Relaxed surfaces of GaInAs2 (Pna21)

Miller indices refer to the conventional cell with roughly a = 7.2 Å, b = 8.3 Å, c = 6.8 Å. A slab's termination, or an adsorbate's site, needn't be the most stable one. Unless it was free, the lattice is the bulk crystal's, which may come from another functional.

A (010) slab (16 As, 8 Ga and 8 In atoms), relaxed in r2SCAN+rVV10:
32
Lattice="6.8064 0 0 0 7.14 0 0 0 29.0176" pbc="T T F"
As 2.697 4.124 6.942
As 5.855 6.77 7.147
In 0.256 4.543 7.705
Ga 3.611 6.177 7.76
As 2.405 0.528 9.237
In 3.36 2.988 9.235
Ga 6.724 0.518 9.262
As 5.999 2.875 9.435
As 5.991 6.463 11.292
Ga 6.759 4.13 11.417
In 3.352 6.535 11.439
As 2.418 4.074 11.466
In 6.763 0.619 13.447
As 5.814 3.065 13.393
Ga 3.357 3.02 13.459
As 2.588 0.696 13.591
As 2.588 4.266 15.427
In 6.763 4.189 15.57
Ga 3.357 6.59 15.559
As 5.814 6.635 15.625
As 2.418 0.504 17.551
Ga 6.759 0.56 17.601
In 3.352 2.965 17.579
As 5.991 2.893 17.725
As 5.999 6.445 19.582
As 2.405 4.098 19.781
Ga 6.724 4.088 19.755
In 3.36 6.558 19.783
In 0.256 0.973 21.312
Ga 3.611 2.607 21.257
As 5.855 3.2 21.871
As 2.697 0.554 22.076

A (010) slab (16 As, 8 Ga and 8 In atoms), relaxed in r2SCAN+rVV10:
32
Lattice="6.8064 0 0 0 7.14 0 0 0 29.0164" pbc="T T F"
As 5.861 3.196 6.961
As 2.701 0.547 7.123
In 0.22 1.016 7.71
Ga 3.663 2.664 7.748
As 2.584 4.265 9.224
Ga 3.344 6.621 9.238
In 6.733 4.161 9.261
As 5.813 6.62 9.447
As 2.414 0.501 11.277
Ga 6.76 0.56 11.44
In 3.349 2.957 11.411
As 5.992 2.897 11.48
As 5.993 6.458 13.399
Ga 6.756 4.131 13.451
In 3.359 6.526 13.456
As 2.405 4.083 13.583
As 5.808 3.057 15.434
In 6.762 0.614 15.56
As 2.59 0.682 15.617
Ga 3.353 3.009 15.566
As 2.589 4.243 17.537
In 6.752 4.183 17.605
Ga 3.356 6.58 17.577
As 5.817 6.639 17.739
As 2.409 0.52 19.57
Ga 6.747 0.519 19.779
As 5.987 2.875 19.792
In 3.33 2.979 19.755
Ga 0.26 4.476 21.268
In 3.623 6.124 21.306
As 6.104 6.593 21.894
As 2.457 3.944 22.056

A (100) slab (16 As, 8 Ga and 8 In atoms), relaxed in r2SCAN+rVV10:
32
Lattice="6.8064 0 0 0 8.276 0 0 0 26.4105" pbc="T T F"
As 6.171 7.148 6.906
As 5.928 3.207 7.048
In 3.759 7.221 7.723
Ga 3.719 3.139 7.853
As 2.375 5.087 8.337
Ga 6.645 5.19 8.315
In 6.668 1.032 8.351
As 2.547 1.13 8.543
As 5.989 5.259 10.706
In 3.348 5.162 10.836
As 5.812 0.938 10.867
Ga 3.354 1.031 10.893
In 6.74 3.104 12.009
Ga 6.732 7.231 11.951
As 2.388 7.333 11.952
As 2.57 3.001 12.12
As 5.973 7.139 14.29
In 3.337 7.242 14.401
Ga 3.329 3.093 14.46
As 5.792 3.195 14.458
As 2.409 5.076 15.543
Ga 6.758 5.169 15.518
In 6.752 1.024 15.575
As 2.586 1.121 15.705
As 5.951 5.268 17.867
As 5.779 0.949 18.074
Ga 3.242 1.052 18.095
In 3.264 5.17 18.059
Ga 0.316 7.277 18.558
In 0.356 3.083 18.687
As 2.525 7.345 19.362
As 2.768 3.01 19.504

A (120) slab (24 As, 12 Ga and 12 In atoms), relaxed in r2SCAN+rVV10:
48
Lattice="6.8064 0 0 0 16.5049 0 0 0 22.9505" pbc="T T F"
As 2.503 16.471 6.88
As 2.731 4.272 6.978
As 2.745 8.267 7.141
As 2.509 12.217 7.051
In 0.335 4.115 7.829
In 0.295 8.287 7.844
Ga 0.299 12.367 7.849
Ga 0.354 16.446 7.826
In 3.252 2.045 8.319
In 3.232 14.397 8.346
Ga 3.238 6.213 8.403
Ga 3.223 10.315 8.425
As 5.755 10.442 8.428
As 5.935 14.424 8.371
As 5.934 1.91 8.568
As 5.755 6.186 8.631
As 2.382 6.147 10.725
As 2.393 1.92 10.842
As 2.557 10.424 10.807
Ga 6.734 2.024 10.928
Ga 6.724 6.129 10.922
In 6.719 10.315 10.929
As 2.565 14.454 10.929
In 6.723 14.466 10.937
Ga 3.331 0.004 12.022
In 3.32 4.067 12.014
As 5.968 4.079 12.022
In 3.315 8.218 12.021
Ga 3.321 12.404 12.029
As 5.796 0.107 12.108
As 5.96 8.109 12.144
As 5.785 12.385 12.225
As 2.351 12.347 14.319
As 2.531 0.118 14.382
As 2.352 8.09 14.522
Ga 6.627 8.218 14.526
Ga 6.641 12.319 14.548
As 2.531 4.109 14.58
In 6.635 4.136 14.605
In 6.655 16.487 14.632
Ga 3.757 2.087 15.124
Ga 3.702 6.165 15.101
In 3.698 10.246 15.106
In 3.738 14.418 15.121
As 6.148 10.266 15.81
As 5.912 6.316 15.9
As 6.134 14.26 15.972
As 5.906 2.062 16.071

A (110) slab (16 As, 8 Ga and 8 In atoms), relaxed in r2SCAN+rVV10 with the first 13 atoms held:
32
Lattice="6.8064 0 0 0 10.9303 0 0 0 24.4099" pbc="T T F"
In 3.402 5.815 10.327
As 6.035 5.695 10.351
In 6.805 1.159 11.265
As 2.632 1.118 11.381
Ga 3.399 9.748 11.721
As 5.854 9.708 11.834
As 2.451 4.904 12.6
Ga 6.802 5.021 12.576
Ga 3.399 2.705 13.083
As 5.854 2.822 13.059
As 2.451 8.949 13.825
Ga 6.802 8.908 13.937
As 6.035 6.608 14.278
As 2.548 0.372 6.997
As 5.924 8.955 7.463
Ga 0.298 0.089 7.762
Ga 3.678 9.519 8.095
As 2.592 4.435 8.218
As 6.005 1.967 8.845
In 3.311 2.011 8.949
Ga 0.41 4.058 9.01
In 6.77 8.208 9.85
As 2.625 8.302 9.914
In 3.381 6.543 14.455
As 2.596 2.034 15.332
In 3.792 10.639 15.29
In 6.714 1.803 15.382
As 6.215 10.197 15.962
In 0.315 5.325 16.308
Ga 3.745 3.787 16.587
As 2.751 5.937 16.951
As 5.929 3.322 17.422

A (320) slab (40 As, 20 Ga and 20 In atoms), relaxed in r2SCAN+rVV10:
80
Lattice="6.8064 0 0 0 28.6418 0 0 0 22.8433" pbc="T T F"
As 2.434 28.172 6.95
As 2.442 6.53 7.033
As 6.079 25.559 6.958
As 5.837 4.183 7.081
As 6.075 18.215 7.074
As 2.667 21.169 7.117
As 5.835 11.15 7.196
As 2.673 13.845 7.209
In 3.648 18.836 7.714
In 0.247 20.518 7.748
In 3.629 25.994 7.685
Ga 0.238 27.614 7.721
Ga 3.581 4.579 7.806
Ga 0.183 6.168 7.766
Ga 3.6 11.727 7.835
In 0.191 13.384 7.792
In 3.308 0.517 9.24
As 5.967 7.801 9.24
As 2.378 10.146 9.197
As 5.967 0.466 9.314
In 6.716 3.01 9.279
In 3.319 7.673 9.25
Ga 6.703 10.163 9.267
Ga 3.31 14.885 9.341
As 2.382 17.168 9.294
Ga 6.712 17.351 9.283
Ga 3.304 22.035 9.324
In 6.727 24.524 9.307
As 2.56 3.058 9.393
As 5.782 15.069 9.378
As 5.785 22.056 9.444
As 2.564 24.387 9.472
As 5.97 18.528 11.328
As 2.394 20.938 11.33
As 5.967 11.19 11.392
In 3.316 11.289 11.386
In 3.317 18.464 11.393
Ga 6.728 20.878 11.382
Ga 3.324 25.639 11.449
As 2.393 27.914 11.39
Ga 6.727 28.03 11.395
Ga 3.325 4.15 11.462
As 5.797 4.09 11.514
As 2.567 6.5 11.515
In 6.721 6.564 11.45
In 6.72 13.739 11.458
As 2.564 13.837 11.452
As 5.796 25.756 11.453
As 5.967 0.641 13.372
As 2.382 2.971 13.4
In 3.323 0.503 13.537
Ga 6.707 2.993 13.519
As 5.785 7.86 13.549
As 2.379 9.959 13.465
Ga 6.713 10.142 13.503
As 5.964 21.97 13.45
As 2.564 24.562 13.529
Ga 3.309 7.676 13.56
Ga 3.299 14.865 13.577
As 5.782 14.882 13.646
As 2.564 17.226 13.603
In 6.722 17.354 13.593
In 3.312 22.018 13.565
In 6.711 24.51 13.604
Ga 0.197 13.301 15.008
Ga 0.178 20.448 15.037
In 3.65 4.51 15.095
In 0.245 6.192 15.129
In 3.594 11.643 15.051
Ga 3.587 18.86 15.077
Ga 3.641 26.056 15.122
In 0.226 27.675 15.159
As 6.076 11.182 15.634
As 2.431 13.878 15.647
As 6.07 3.858 15.727
As 2.672 6.812 15.769
As 5.845 18.498 15.81
As 2.434 20.844 15.762
As 5.837 25.497 15.894
As 2.676 28.11 15.885

A (210) slab (32 As, 16 Ga and 16 In atoms), relaxed in r2SCAN+rVV10 with the first 24 atoms held:
64
Lattice="6.8064 0 0 0 18.0264 0 0 0 27.0623" pbc="T T F"
As 6.035 17.825 11.19
In 3.402 17.751 11.288
As 2.451 2.167 11.46
Ga 6.802 2.095 11.555
Ga 3.399 6.861 12.158
As 5.854 6.98 12.17
As 2.451 9.103 12.356
Ga 6.802 9.222 12.369
Ga 3.399 13.988 12.971
As 5.854 13.916 13.066
In 6.805 16.359 13.238
As 2.632 16.285 13.336
As 6.035 2.933 13.726
In 3.402 3.055 13.74
In 6.805 5.429 14.065
As 2.632 5.551 14.079
As 6.035 10.226 14.468
In 3.402 10.152 14.566
As 2.451 12.595 14.738
Ga 6.802 12.522 14.833
Ga 3.399 17.289 15.436
As 5.854 17.407 15.448
As 2.451 1.504 15.634
Ga 6.802 1.623 15.647
As 6.159 18.001 6.968
As 2.732 2.901 7.334
In 3.747 0.533 7.685
As 6.14 7.303 7.7
In 0.319 2.173 7.922
As 2.495 9.889 7.996
In 3.688 7.639 8.47
As 5.953 14.469 8.6
Ga 0.292 9.261 8.7
As 2.42 16.711 9.02
Ga 6.693 16.769 9.04
Ga 3.73 14.72 9.355
Ga 3.376 3.516 9.618
As 5.855 3.516 9.782
In 6.79 5.988 9.9
As 2.627 5.83 10.059
In 3.379 10.614 10.379
As 6.041 10.575 10.455
In 6.761 13.136 10.705
As 2.618 13.133 10.8
Ga 3.361 6.288 16.323
As 5.847 6.339 16.355
As 2.635 8.648 16.605
In 6.793 8.802 16.587
As 6.027 13.392 16.998
In 3.372 13.421 17.084
In 6.779 15.899 17.423
As 2.634 15.958 17.357
Ga 0.328 4.746 17.608
As 5.988 2.627 17.759
In 3.302 2.626 17.889
Ga 3.646 10.109 18.25
As 2.553 5.117 18.305
Ga 0.241 11.701 18.402
As 5.91 9.671 18.925
As 2.503 12.016 19.144
Ga 3.715 17.286 19.09
In 0.331 0.832 19.324
As 5.907 16.634 19.805
As 2.768 1.217 20.081

A (110) slab (32 As, 16 Ga and 16 In atoms), relaxed in r2SCAN+rVV10:
64
Lattice="6.8064 0 0 0 21.8607 0 0 0 25.6588" pbc="T T F"
As 2.461 0.335 6.981
As 5.839 19.891 7.443
Ga 0.216 0.088 7.776
Ga 3.59 20.426 8.103
As 2.496 4.396 8.156
As 2.425 15.245 8.173
As 6.071 12.694 8.694
As 5.932 1.948 8.904
In 3.24 1.99 8.905
Ga 0.343 4.033 9.024
Ga 0.232 14.856 9.054
In 3.62 13.253 9.328
As 2.723 8.383 9.623
In 6.722 19.107 9.799
As 2.564 19.207 9.932
In 3.239 5.846 10.226
In 3.312 16.678 10.204
As 5.925 5.669 10.341
As 5.968 16.622 10.348
In 0.314 7.999 10.39
In 6.723 12.118 11.193
As 2.565 1.12 11.337
In 6.726 1.143 11.34
As 2.567 11.99 11.383
Ga 3.318 9.626 11.631
As 5.797 9.715 11.832
As 5.784 20.593 11.783
Ga 3.321 20.68 11.761
As 2.377 15.838 12.544
As 2.397 4.931 12.577
Ga 6.731 5.019 12.602
Ga 6.712 15.953 12.61
Ga 3.309 2.703 13.049
As 5.78 2.819 13.115
Ga 3.328 13.637 13.057
As 5.8 13.725 13.082
As 2.394 8.941 13.826
Ga 6.725 19.837 13.898
As 2.381 19.924 13.875
Ga 6.721 9.03 14.028
As 5.97 6.667 14.276
In 3.322 17.513 14.319
As 5.968 17.536 14.322
In 3.32 6.538 14.466
As 2.565 2.034 15.311
In 3.717 10.658 15.269
As 2.522 12.988 15.318
In 6.642 12.81 15.433
In 6.715 1.978 15.455
As 5.967 21.311 15.727
In 3.319 21.41 15.86
As 6.127 10.274 16.036
In 0.217 5.404 16.331
Ga 3.636 3.801 16.605
Ga 3.746 14.623 16.634
As 2.529 16.709 16.755
In 6.643 16.666 16.753
As 2.668 5.962 16.965
As 5.829 3.411 17.486
As 5.9 14.261 17.503
Ga 0.187 20.091 17.556
Ga 3.619 18.568 17.883
As 2.435 20.626 18.216
As 5.864 18.321 18.678

A (210) slab (64 As, 32 Ga and 32 In atoms), relaxed in r2SCAN+rVV10:
128
Lattice="6.8064 0 0 0 36.0527 0 0 0 27.8047" pbc="T T F"
As 6.099 -0.003 6.975
As 2.673 2.921 7.368
In 3.689 0.55 7.705
As 6.079 7.276 7.722
As 6.113 25.322 7.683
In 0.26 2.188 7.947
As 2.439 9.856 7.996
As 2.446 27.922 7.984
In 3.633 7.616 8.514
In 3.68 25.696 8.461
As 5.846 14.472 8.628
As 5.888 32.51 8.574
Ga 0.246 9.224 8.723
Ga 0.255 27.265 8.702
As 2.452 16.798 8.834
As 2.365 34.758 9.046
Ga 6.641 34.802 9.033
Ga 3.592 14.779 9.402
As 5.896 21.402 9.429
Ga 3.68 32.769 9.376
Ga 0.19 16.372 9.531
Ga 3.318 3.527 9.652
As 5.795 3.516 9.814
In 6.741 5.979 9.929
In 6.663 23.887 9.853
As 2.539 23.91 10.038
As 2.575 5.83 10.131
Ga 3.683 21.786 10.169
In 3.326 10.606 10.369
As 5.996 28.602 10.435
In 3.338 28.672 10.352
As 5.982 10.524 10.483
In 6.73 31.155 10.648
In 6.732 13.061 10.673
As 2.574 13.102 10.829
As 2.576 31.176 10.824
In 3.35 17.718 11.144
As 5.997 17.845 11.174
As 5.976 35.839 11.191
In 3.33 35.8 11.326
As 2.4 20.177 11.411
Ga 6.722 20.21 11.391
As 2.391 2.192 11.5
Ga 6.731 2.095 11.591
As 5.804 25.006 12.109
Ga 3.337 6.849 12.247
As 5.801 6.982 12.19
Ga 3.339 24.93 12.159
As 2.397 27.178 12.333
As 2.399 9.11 12.357
Ga 6.743 9.231 12.446
Ga 6.739 27.258 12.36
As 5.807 13.907 13.003
Ga 3.344 13.963 13.011
As 5.812 31.93 13.004
Ga 3.355 31.998 13.019
In 6.747 16.358 13.246
In 6.736 34.376 13.243
As 2.583 16.288 13.257
As 2.567 34.3 13.344
As 5.985 20.963 13.625
In 3.35 21.065 13.725
As 5.971 2.938 13.761
In 3.333 3.052 13.794
In 6.736 23.459 14.011
As 2.567 23.572 14.043
In 6.753 5.446 14.08
As 2.582 5.548 14.18
As 5.987 10.223 14.548
As 5.97 28.263 14.461
In 3.344 10.152 14.559
In 3.333 28.187 14.561
Ga 6.747 12.548 14.793
As 2.404 12.603 14.801
As 2.409 30.633 14.8
Ga 6.758 30.566 14.786
Ga 3.34 17.28 15.359
As 5.802 17.4 15.448
Ga 3.335 35.306 15.444
As 5.8 35.386 15.472
Ga 6.742 1.581 15.645
As 2.398 19.528 15.614
Ga 6.74 19.662 15.558
As 2.4 1.505 15.696
Ga 3.328 24.415 16.213
As 5.794 24.318 16.305
Ga 3.318 6.3 16.414
As 5.804 6.334 16.394
In 6.733 26.763 16.478
As 2.593 8.666 16.63
As 2.573 26.725 16.614
In 6.753 8.793 16.661
As 5.977 13.408 16.975
As 5.979 31.388 16.981
In 3.329 13.45 17.132
In 3.326 31.408 17.157
As 2.579 15.986 17.322
In 6.729 15.905 17.435
As 2.593 33.961 17.369
In 6.741 33.891 17.453
Ga 0.28 4.725 17.636
As 5.978 20.681 17.674
As 5.942 2.601 17.767
In 3.338 20.532 17.876
In 3.26 2.623 17.951
As 2.392 22.995 17.991
Ga 6.721 22.983 18.153
Ga 3.594 10.138 18.274
As 2.493 5.108 18.376
Ga 0.188 11.732 18.403
Ga 0.277 29.794 18.429
Ga 3.238 27.761 18.771
As 5.769 27.805 18.759
As 5.855 9.712 18.971
Ga 3.649 17.287 19.081
Ga 3.659 35.298 19.103
As 2.443 12.039 19.176
As 2.485 30.053 19.231
In 0.276 0.815 19.344
In 0.23 18.895 19.29
As 5.842 16.654 19.808
As 5.85 34.641 19.821
In 3.663 24.322 19.857
As 2.71 1.189 20.122
As 2.676 19.235 20.083
In 0.285 25.961 20.1
As 6.076 23.59 20.436
As 2.696 26.514 20.83
